Relaxed structures: P63/mmc Os(0001) on I41md TaP(001)

5 cells of Os(0001) on 3 of TaP(001), with [1-100] along [1-10]; the film is strained by +3.2% and −0.7% in the plane and −0.4% along its normal. The learned potential PET-MAD placed the film on the substrate, for up to three pairs of terminations. DFT then relaxed up to 6 Å on each side of the interface, with the rest of the substrate held and the rest of the film rigid, and the same atoms of each slab alone.

The interface (Os30P15Ta15), relaxed in r2SCAN+rVV10:
60
Lattice="3.3177 3.3177 0 -6.6354 3.3177 0 0 0 38.4" pbc="T T F"
P -1.655 1.647 6.594
P -4.973 4.965 6.594
P -1.655 4.965 6.594
Ta -3.311 3.304 7.509
Ta 0.007 3.304 7.509
Ta -3.311 6.622 7.509
P 0.003 1.648 9.448
P -3.315 4.966 9.448
P 0.003 4.966 9.448
Ta -4.975 3.307 10.414
Ta -1.658 3.307 10.414
Ta 1.66 3.307 10.414
P 0 0 12.289
P -3.318 3.318 12.289
P 0 3.318 12.289
Ta -1.659 1.659 13.233
Ta 1.659 1.659 13.233
Ta -1.659 4.976 13.233
P -4.97 3.325 15.122
P -1.659 3.315 15.125
P 1.659 3.317 15.12
Ta 0.001 1.655 16.064
Ta -3.31 4.991 16.06
Ta 0.002 4.969 16.055
P -1.699 1.61 17.969
P 1.688 1.695 17.975
P -1.64 5.008 17.962
Ta 0.036 0.044 18.92
Ta -3.277 3.346 18.923
Ta -0.064 3.267 18.912
Os 0.186 1.531 21.232
Os -4.52 2.912 21.248
Os -1.832 3.541 21.249
Os 0.822 4.201 21.181
Os -3.743 5.441 21.228
Os -2.934 2.407 23.346
Os -0.261 3.087 23.326
Os 2.375 3.731 23.329
Os -4.926 4.402 23.357
Os -2.266 5.06 23.371
Os 0.168 1.542 25.464
Os -4.466 2.863 25.465
Os -1.803 3.515 25.465
Os 0.841 4.185 25.457
Os -3.811 5.52 25.463
Os -2.917 2.421 27.625
Os -0.263 3.084 27.625
Os 2.391 3.748 27.625
Os -4.908 4.412 27.625
Os -2.253 5.075 27.625
Os 0.185 1.539 29.794
Os -4.46 2.866 29.794
Os -1.806 3.53 29.794
Os 0.849 4.194 29.794
Os -3.796 5.521 29.794
Os -2.926 2.409 31.866
Os -0.272 3.073 31.866
Os 2.382 3.736 31.866
Os -4.917 4.4 31.866
Os -2.263 5.063 31.866

The strained slab of P63/mmc Os(0001) alone (Os30), relaxed in r2SCAN+rVV10:
30
Lattice="3.3177 3.3177 0 -6.6354 3.3177 0 0 0 24" pbc="T T F"
Os 0.159 1.535 6.717
Os -4.485 2.862 6.717
Os -1.831 3.525 6.717
Os 0.823 4.189 6.717
Os -3.822 5.516 6.717
Os -2.942 2.413 8.768
Os -0.287 3.076 8.768
Os 2.367 3.74 8.768
Os -4.932 4.403 8.768
Os -2.278 5.067 8.768
Os 0.161 1.537 10.91
Os -4.484 2.864 10.91
Os -1.83 3.528 10.91
Os 0.824 4.191 10.91
Os -3.821 5.518 10.91
Os -2.928 2.426 13.071
Os -0.274 3.09 13.071
Os 2.38 3.754 13.071
Os -4.919 4.417 13.071
Os -2.265 5.081 13.071
Os 0.174 1.545 15.241
Os -4.471 2.872 15.241
Os -1.817 3.535 15.241
Os 0.837 4.199 15.241
Os -3.807 5.526 15.241
Os -2.938 2.415 17.313
Os -0.283 3.078 17.313
Os 2.371 3.742 17.313
Os -4.928 4.405 17.313
Os -2.274 5.069 17.313
